Relaxed surfaces of LaTeFeO6 (P312)

Miller indices refer to the conventional cell with roughly a = 5.2 Å, c = 5.2 Å. A slab's termination, or an adsorbate's site, needn't be the most stable one. Unless it was free, the lattice is the bulk crystal's, which may come from another functional.

A (2-1-12) slab (12 Fe, 12 La, 72 O and 12 Te atoms), relaxed in r2SCAN:
108
Lattice="9.0338 0 0 0 14.7175 0 0 0 27.3245" pbc="T T F"
O 0.003 0.236 7.973
O 0.004 7.595 7.973
O 1.682 5.534 8.718
O 1.682 12.893 8.718
O 7.288 5.38 8.89
O 7.287 12.739 8.89
La 8.89 3.865 9.218
Fe 7.55 7.148 9.181
Te 1.371 7.292 9.229
La 8.89 11.224 9.218
Fe 7.55 14.506 9.181
Te 1.371 14.651 9.229
O 1.646 1.842 9.322
O 1.646 9.2 9.322
O 7.391 1.938 9.477
O 7.391 9.297 9.477
O 4.6 2.473 9.656
O 4.6 9.832 9.656
O 2.931 7.276 10.344
O 2.931 14.634 10.344
O 5.993 0.013 10.379
O 5.993 7.372 10.379
O 0.049 7.007 10.545
O 0.049 14.366 10.545
Fe 3.059 1.963 10.722
Fe 3.059 9.322 10.722
Te 6.018 1.91 10.792
Te 6.018 9.268 10.792
La 4.602 5.465 10.853
La 4.602 12.824 10.853
O 6.271 3.783 11.264
O 2.785 3.898 11.299
O 6.271 11.141 11.264
O 2.786 11.257 11.299
O 0.059 3.925 11.555
O 0.059 11.283 11.555
O 4.566 1.581 12.03
O 4.566 8.94 12.03
O 7.248 1.679 12.3
O 1.72 1.809 12.347
O 7.248 9.038 12.3
O 1.72 9.168 12.347
Fe 7.535 3.627 12.798
Te 1.539 3.676 12.757
Te 1.539 11.034 12.757
Fe 7.535 10.985 12.798
La 0.003 0.131 12.951
La 0.003 7.489 12.951
O 1.605 5.574 13.117
O 1.605 12.933 13.117
O 7.389 5.626 13.194
O 7.389 12.985 13.194
O 4.625 5.896 13.28
O 4.625 13.254 13.28
O 0.108 3.31 14.044
O 0.108 10.669 14.044
O 2.872 3.579 14.131
O 2.872 10.938 14.13
O 6.122 3.632 14.208
O 6.122 10.99 14.208
La 4.52 1.716 14.374
La 4.52 9.075 14.374
Fe 3.018 5.579 14.526
Fe 3.018 12.938 14.526
Te 6.056 5.53 14.567
Te 6.056 12.889 14.567
O 6.237 0.037 14.977
O 2.731 0.167 15.024
O 6.237 7.396 14.977
O 2.731 7.526 15.024
O 0.049 0.266 15.294
O 0.049 7.624 15.294
O 4.575 5.281 15.769
O 4.575 12.64 15.769
O 7.302 5.307 16.026
O 7.302 12.666 16.026
O 1.754 5.423 16.06
O 1.754 12.781 16.06
La 0.086 3.741 16.472
Te 1.501 7.296 16.532
La 0.085 11.099 16.472
Te 1.501 14.655 16.532
Fe 7.576 7.242 16.602
Fe 7.576 14.601 16.602
O 4.566 2.198 16.78
O 4.566 9.557 16.78
O 1.476 1.834 16.945
O 1.476 9.193 16.945
O 7.448 1.93 16.98
O 7.448 9.289 16.98
O 0.083 6.732 17.669
O 0.083 14.091 17.669
O 2.874 7.267 17.848
O 2.874 14.626 17.848
O 6.163 0.005 18.002
O 6.163 7.364 18.002
Te 5.888 1.913 18.096
Fe 3.033 2.058 18.144
La 4.373 5.34 18.106
Te 5.888 9.272 18.096
Fe 3.033 9.417 18.144
La 4.374 12.699 18.106
O 2.77 3.825 18.434
O 2.771 11.184 18.435
O 6.199 3.671 18.607
O 6.199 11.03 18.607
O 4.52 1.61 19.352
O 4.52 8.969 19.352

A (10-11) slab (4 Fe, 4 La, 24 O and 4 Te atoms), relaxed in r2SCAN with the first 15 atoms held:
36
Lattice="5.2136 0 0 -2.6062 6.8832 0 0 0 28.1676" pbc="T T F"
O 3.273 2.741 11.461
Te 2.607 0.972 11.835
O -0.915 6.179 12.101
La 0.001 3.919 12.403
O 1.023 1.699 12.657
Fe 2.608 6.866 12.972
O 1.941 5.015 13.439
O 3.523 0.941 13.531
O -1.022 3.975 14.637
O -1.94 6.66 14.869
Te 2.608 4.891 15.243
O 1.692 3.215 15.509
La 2.607 0.955 15.812
O 1.024 5.618 16.066
Fe 0.001 3.902 16.38
O 1.619 2.949 7.857
O 0.78 5.697 8.001
Te 0.151 3.987 8.494
O -0.847 2.258 8.684
La 2.533 6.859 9.087
O -1.554 4.681 9.153
Fe 2.69 2.898 9.469
O 1.956 1.057 10.025
O 0.979 3.954 10.186
O 4.2 0.043 11.227
O -0.735 2.093 16.898
O -1.687 4.887 16.935
O 1.497 1.026 17.934
O 0.611 3.756 18.302
Te -0.028 1.972 18.707
O 4.257 0.264 18.995
La 2.802 4.954 19.168
O 3.568 2.615 19.531
Fe 2.5 0.836 19.657
O -0.683 6.104 20.088
O 1.025 1.885 20.284

A (11-22) slab (12 Fe, 12 La, 72 O and 12 Te atoms), relaxed in r2SCAN:
108
Lattice="9.0338 0 0 0 14.7193 0 0 0 25.4424" pbc="T T F"
O 9.001 2.626 7.647
O 0.115 10.011 7.721
O 2.594 2.322 7.997
O 2.651 9.477 8.046
O 6.421 1.994 8.131
O 2.601 5.128 8.083
O 6.378 9.764 8.076
O 3.043 12.24 8.104
Fe 7.356 3.783 8.23
O 6.133 5.087 8.163
O 0.321 12.448 8.209
La 8.565 0.007 8.312
Te 1.383 3.747 8.285
O 8.982 5.07 8.256
La 0.11 7.485 8.312
Te 1.639 11.06 8.304
Fe 7.605 11.285 8.285
O 6.734 12.912 8.272
O 4.525 0.563 9.642
O 4.709 7.979 9.602
La 4.578 5.491 9.681
La 4.816 12.88 9.698
O 1.433 0.332 9.841
Fe 2.916 1.737 9.8
O 7.447 7.834 9.768
O 1.677 7.683 9.891
Fe 3.138 9.137 9.919
Te 6.132 9.262 9.882
O 7.222 0.374 10.021
Te 5.941 1.849 9.963
O 1.452 3.364 10.108
O 1.656 10.712 10.136
O 4.477 3.06 10.156
O 7.245 3.282 10.163
O 4.641 10.446 10.245
O 7.423 10.72 10.176
O 0.046 6.102 11.44
O 9.03 13.438 11.523
O 2.794 5.921 11.601
O 2.798 13.286 11.618
O 2.733 1.378 11.788
O 6.163 5.861 11.773
Te 1.498 7.322 11.798
O 6.26 8.861 11.771
O 6.13 13.249 11.779
Te 1.454 14.666 11.76
O 6.086 1.547 11.871
La 8.861 3.646 11.922
Fe 7.52 7.316 11.869
O 2.819 8.728 11.872
Fe 7.492 0.051 11.958
La 0.041 11.001 11.967
O 0.032 1.22 12.128
O 0.077 8.577 12.064
O 4.549 4.265 13.315
O 4.594 11.627 13.379
La 4.344 1.838 13.521
Fe 2.975 5.433 13.485
La 4.558 9.204 13.475
O 1.569 3.938 13.571
O 7.336 11.476 13.571
Fe 3.003 12.888 13.574
Te 6.015 12.882 13.645
O 7.25 4.107 13.655
Te 5.971 5.538 13.682
O 1.613 6.955 13.663
O 1.743 11.343 13.672
O 1.646 14.343 13.67
O 7.315 6.918 13.824
O 7.31 14.283 13.842
O 4.513 6.766 13.92
O 4.563 14.102 14.003
O 0.124 9.758 15.197
O 5.968 2.121 15.334
O 2.728 2.203 15.28
O 8.994 2.425 15.287
O 2.906 9.484 15.267
O 6.173 9.492 15.306
O 2.705 5.11 15.422
Te 1.424 3.636 15.479
Fe 7.655 11.067 15.524
Fe 7.433 3.748 15.643
O 5.95 5.153 15.601
Te 1.615 10.942 15.56
O 6.194 12.521 15.552
La 0.299 7.324 15.744
O 2.93 12.37 15.675
O 0.008 4.922 15.8
O 0.192 12.225 15.84
La 0.061 14.713 15.761
La 4.048 5.477 17.131
Te 6.156 9.144 17.138
La 4.627 12.719 17.13
O 4.466 0.414 17.186
Fe 2.839 1.702 17.212
Te 5.9 1.737 17.157
O 2.217 7.292 17.171
O 4.838 7.756 17.233
Fe 3.088 8.919 17.158
O 1.617 0.397 17.28
O 1.904 3.491 17.312
O 7.56 7.965 17.339
O 7.118 0.357 17.359
O 7.111 3.162 17.445
O 1.861 10.44 17.367
O 7.168 10.728 17.397
O 4.632 10.194 17.722
O 4.484 2.859 17.795

A (10-10) slab (6 Fe, 6 La, 36 O and 6 Te atoms), relaxed in r2SCAN with the first 18 atoms held:
54
Lattice="7.3601 0 0 0.0301 7.3604 0 0 0 27.6814" pbc="T T F"
Fe 5.53 1.842 12.336
Fe 1.865 5.522 12.336
O 2.263 0.126 12.542
O 1.435 3.556 12.54
O 5.958 3.807 12.542
O 5.13 7.236 12.54
O 7.025 1.792 13.696
O 4.035 1.891 13.697
O 3.36 5.472 13.696
O 0.37 5.571 13.697
Te 3.682 0.001 13.84
Te 0.017 3.682 13.84
La 0.003 0.002 15.346
O 2.441 0.301 15.284
O 1.26 3.381 15.283
La 3.698 3.682 15.346
O 6.136 3.982 15.284
O 4.955 7.061 15.283
O 4.123 1.806 7.978
O 6.927 1.878 7.971
O 0.458 5.486 7.978
O 3.262 5.558 7.971
Fe 3.679 0.002 8.078
Fe 7.374 3.682 8.078
O 2.135 0.083 9.247
O 1.562 3.599 9.244
O 5.83 3.763 9.247
O 5.257 7.279 9.244
Te 5.528 1.841 9.289
Te 1.863 5.521 9.289
O 6.772 1.566 10.75
O 4.287 2.115 10.752
O 3.107 5.246 10.75
O 0.622 5.795 10.752
La 1.849 1.841 10.88
La 5.544 5.521 10.88
Fe 3.684 0.002 16.828
Fe 0.019 3.682 16.828
O 6.936 1.736 17.071
O 4.126 1.948 17.072
O 3.271 5.417 17.071
O 0.461 5.628 17.072
O 2.154 0.06 18.169
O 1.55 3.623 18.167
O 5.849 3.74 18.169
O 5.245 7.303 18.167
Te 5.532 1.841 18.455
Te 1.867 5.522 18.455
La 1.853 1.843 19.514
La 5.548 5.523 19.514
O 6.879 1.627 19.757
O 4.186 2.054 19.758
O 3.214 5.307 19.757
O 0.521 5.734 19.758
